Relaxed surfaces of TlRh2As2 (P4/nmm)

Miller indices refer to the conventional cell with roughly a = 4.2 Å, c = 10.3 Å. A slab's termination, or an adsorbate's site, needn't be the most stable one. Unless it was free, the lattice is the bulk crystal's, which may come from another functional.

A (001) slab (4 As, 4 Rh and 2 Tl atoms), relaxed in r2SCAN with the first 5 atoms held:
10
Lattice="4.2009 0 0 0 4.2009 0 0 0 23.7874" pbc="T T F"
As 1.05 1.05 9.819
Tl 3.151 3.151 11.244
Rh 1.05 1.05 12.608
As 3.151 1.05 13.916
As 1.05 3.151 13.916
As 3.151 3.151 7.274
Rh 3.151 1.05 8.5
Rh 1.05 3.151 8.5
Rh 3.151 3.151 15.156
Tl 1.05 1.05 16.615

A (216) slab (36 As, 36 Rh and 18 Tl atoms), relaxed in r2SCAN with the first 32 atoms held:
90
Lattice="9.3935 0 0 -3.7574 15.6196 0 0 0 26.1677" pbc="T T F"
Rh 7.045 0.437 11.102
Rh 6.106 4.281 11.165
Tl 0.47 14.434 11.436
As 7.984 2.698 11.458
Rh 6.106 10.507 11.458
As -1.409 8.923 11.753
As -2.348 12.77 11.814
As 1.409 3.376 12.108
Tl 5.166 7.259 12.131
Rh -0.47 11.185 12.108
Rh 3.288 1.792 12.402
Rh 2.348 5.637 12.465
Tl 0.47 0.17 12.736
As 4.227 4.053 12.759
Rh 2.348 11.863 12.759
As 4.227 10.279 13.053
As 3.288 14.126 13.114
As 7.045 4.731 13.409
Tl 1.409 8.615 13.432
Rh 5.166 12.541 13.409
Rh -0.47 3.148 13.703
Rh -1.409 6.992 13.766
Tl 6.106 1.526 14.037
As 0.47 5.409 14.059
Rh -1.409 13.219 14.059
As 0.47 11.635 14.354
As -0.47 15.481 14.415
As 3.288 6.087 14.709
Tl -2.348 9.97 14.732
Rh 1.409 13.897 14.709
Rh 5.166 4.504 15.003
Rh 4.227 8.348 15.066
Tl 3.266 7.956 6.669
As -3.185 14.385 8.021
As 0.511 4.68 8.142
As -0.256 8.533 8.092
As -0.196 15.446 8.07
Tl 7.112 3.335 8.162
Rh -1.138 6.354 8.195
Tl -0.936 11.809 8.178
Rh 1.544 6.911 8.603
Tl 3.596 12.853 8.596
Tl 3.52 4.723 8.661
As 6.098 0.131 8.786
Rh 4.512 2.076 8.773
Rh 1.092 13.561 9.019
Rh 4.394 7.875 9.204
As 6.165 6.232 9.282
As 5.249 10.134 9.258
Rh 6.084 12.474 9.5
Rh 7.135 8.565 9.558
As 9.081 0.378 9.651
Rh 0.289 2.792 9.704
Rh -1.74 14.854 9.927
As 2.444 1.644 10.023
Rh 0.552 9.18 10.268
As 1.387 11.49 10.513
As 2.465 7.638 10.656
Rh 3.308 9.989 10.809
Tl -0.382 5.874 10.942
As 5.253 2.017 10.994
Tl 2.261 2.911 15.226
As 6.02 6.768 15.174
Rh 4.206 14.416 15.358
As 8.807 1.146 15.512
As 6.128 12.914 15.655
Rh -2.43 15.224 15.9
As -0.565 7.14 16.145
Rh -0.138 9.55 16.241
Rh 1.59 5.993 16.464
As 2.191 8.407 16.517
Rh 4.137 0.219 16.609
Rh 1.431 11.93 16.668
As 5.107 2.553 16.885
As 2.266 14.271 16.909
Rh 6.879 0.91 16.963
Rh 6.422 10.844 17.148
Rh 6.76 6.709 17.395
As 5.174 8.653 17.382
Tl 7.753 4.062 17.507
Rh 0.335 1.874 17.564
Tl 3.919 11.552 17.571
Rh 3.017 2.431 17.973
As 1.368 4.105 18.026
Tl 4.16 5.45 18.005
Tl -0.943 12.596 17.989
As 2.134 0.251 18.075
As -1.683 8.958 18.098
As 1.306 10.02 18.147
Tl 8.006 0.828 19.499

A (102) slab (16 As, 16 Rh and 8 Tl atoms), relaxed in r2SCAN with the first 12 atoms held:
40
Lattice="4.2009 0 0 0 13.6931 0 0 0 27.617" pbc="T T F"
Rh 1.05 13.195 12.123
Rh 3.151 9.841 12.177
Rh 1.05 4.027 12.979
Tl 1.05 7.475 12.998
As 1.05 10.874 12.979
As 1.05 1.704 13.834
As 3.151 5.061 13.783
Rh 3.151 2.738 14.638
As 3.151 9.585 14.638
Tl 3.151 12.983 14.619
Rh 1.05 10.618 15.44
Rh 3.151 7.263 15.494
As 1.05 7.221 7.516
Tl 3.151 4.475 7.947
As 3.151 1.146 8.275
Rh 3.151 7.916 8.417
Tl 1.05 10.141 8.4
Rh 3.151 12.424 8.948
Rh 1.05 1.997 9.442
As 1.05 13.33 9.658
Rh 1.05 6.641 9.889
As 1.05 4.279 10.521
As 3.151 7.698 10.719
As 3.151 12.113 11.339
Rh 3.151 5.301 11.353
Tl 3.151 1.771 11.458
Tl 1.05 4.995 16.159
Rh 1.05 1.464 16.264
As 1.05 8.345 16.278
As 1.05 12.76 16.898
As 3.151 2.486 17.096
Rh 3.151 0.124 17.728
As 3.151 7.129 17.959
Rh 3.151 4.769 18.175
Rh 1.05 8.035 18.669
Tl 3.151 10.318 19.217
Rh 1.05 12.543 19.2
As 1.05 5.619 19.342
Tl 1.05 2.29 19.67
As 3.151 13.237 20.101

A (103) slab (16 As, 16 Rh and 8 Tl atoms), relaxed in r2SCAN with the first 20 atoms held:
40
Lattice="4.2009 0 0 0 16.6054 0 0 0 23.9739" pbc="T T F"
Rh 1.05 7.838 9.935
As 3.151 16.14 9.935
As 1.05 5.391 10.309
Rh 3.151 13.695 10.311
Tl 3.151 2.869 10.595
Tl 1.05 11.212 10.643
Rh 1.05 0.386 10.928
As 3.151 8.69 10.929
Rh 3.151 6.243 11.303
As 1.05 14.546 11.303
Rh 1.05 4.649 12.671
As 3.151 12.952 12.671
As 1.05 2.203 13.045
Rh 3.151 10.506 13.046
Tl 3.151 16.286 13.331
Tl 1.05 8.024 13.378
As 3.151 5.502 13.665
Rh 1.05 13.804 13.663
Rh 3.151 3.055 14.038
As 1.05 11.358 14.038
As 3.151 2.764 7.357
Tl 1.05 14.254 7.47
Rh 3.151 0.311 7.668
Tl 3.151 5.886 7.734
As 1.05 8.704 7.651
Rh 1.05 11.065 7.769
As 3.151 11.984 8.357
As 1.05 1.066 8.53
Rh 1.05 3.457 8.659
Rh 3.151 9.411 8.653
Rh 1.05 1.482 15.321
Rh 3.151 7.436 15.315
As 3.151 9.826 15.444
As 1.05 15.515 15.617
Tl 1.05 5.007 16.24
Rh 3.151 16.433 16.205
As 3.151 2.189 16.323
Rh 1.05 10.582 16.306
Tl 3.151 13.244 16.504
As 1.05 8.129 16.617

A (102) slab (16 As, 16 Rh and 8 Tl atoms), relaxed in r2SCAN with the first 13 atoms held:
40
Lattice="4.2009 0 0 0 13.6931 0 0 0 27.688" pbc="T T F"
Rh 1.05 4.027 12.195
Tl 1.05 7.475 12.214
As 1.05 10.874 12.195
As 3.151 5.061 12.998
As 1.05 1.704 13.05
Tl 3.151 12.983 13.834
Rh 3.151 2.738 13.854
As 3.151 9.585 13.854
Rh 3.151 7.263 14.71
Rh 1.05 10.618 14.656
Rh 1.05 1.45 15.512
Tl 1.05 4.898 15.531
As 1.05 8.296 15.512
Tl 3.151 4.17 7.302
As 3.151 1.085 7.425
Rh 3.151 12.363 8.29
Rh 1.05 2.053 8.684
Tl 1.05 9.953 8.701
As 1.05 13.364 8.726
Rh 1.05 6.711 9.429
As 1.05 4.342 9.752
As 3.151 7.778 9.767
Tl 3.151 1.904 10.581
Rh 3.151 5.285 10.608
As 3.151 12.367 10.701
Rh 1.05 13.671 11.107
Rh 3.151 9.985 11.157
As 1.05 12.819 16.169
As 3.151 2.484 16.347
Tl 3.151 10.443 16.808
Rh 3.151 0.133 17.077
As 3.151 7.105 17.242
Rh 3.151 4.732 17.569
Rh 1.05 7.974 18.062
Rh 1.05 12.401 18.487
As 1.05 5.555 18.744
Tl 1.05 2.338 18.916
Rh 3.151 10.751 19.432
As 3.151 13.122 19.452
As 1.05 9.762 19.776

A (102) slab (24 As, 24 Rh and 12 Tl atoms), relaxed in r2SCAN with the first 13 atoms held:
60
Lattice="4.2009 0 0 0 13.6931 0 0 0 34.3223" pbc="T T F"
Rh 1.05 1.45 15.512
Tl 1.05 4.898 15.531
As 1.05 8.296 15.512
As 3.151 2.483 16.316
As 1.05 12.82 16.367
Rh 3.151 0.161 17.171
As 3.151 7.007 17.171
Tl 3.151 10.406 17.152
Rh 3.151 4.686 18.027
Rh 1.05 8.04 17.973
Tl 1.05 2.32 18.849
As 1.05 5.718 18.829
Rh 1.05 12.565 18.829
As 3.151 1.277 7.397
Tl 3.151 4.39 7.377
Rh 3.151 12.5 8.123
Tl 1.05 9.96 8.448
As 1.05 13.442 8.613
Rh 1.05 2.126 8.693
Rh 1.05 6.734 9.561
As 3.151 7.815 9.704
As 1.05 4.364 9.819
As 3.151 12.44 10.527
Tl 3.151 1.953 10.611
Rh 3.151 5.236 10.708
Rh 3.151 10.041 10.917
Rh 1.05 13.671 11.017
As 1.05 11.026 11.843
Rh 1.05 3.844 12.235
Tl 1.05 7.355 12.323
As 1.05 1.536 13.084
As 3.151 4.909 13.076
As 3.151 9.416 13.43
Rh 3.151 2.604 13.866
Tl 3.151 12.727 13.9
Rh 1.05 10.455 14.248
Rh 3.151 7.216 14.682
As 1.05 10.205 19.637
As 3.151 13.579 19.613
Tl 3.151 7.717 20.352
Rh 3.151 11.274 20.446
As 3.151 4.252 20.496
Rh 3.151 1.519 21.569
Rh 1.05 5.087 21.71
As 1.05 2.727 21.964
Rh 1.05 10.028 22.074
Tl 1.05 13.313 22.164
As 1.05 7.64 22.724
As 3.151 11.049 22.924
Rh 3.151 8.691 23.543
Tl 3.151 5.201 23.618
As 3.151 2.015 23.977
Rh 3.151 13.331 24.044
Rh 1.05 3.155 24.363
Rh 1.05 7.423 25.08
As 1.05 0.718 25.282
Tl 1.05 11.295 25.479
As 3.151 8.341 25.926
As 1.05 4.946 26.183
Rh 3.151 6.007 26.229
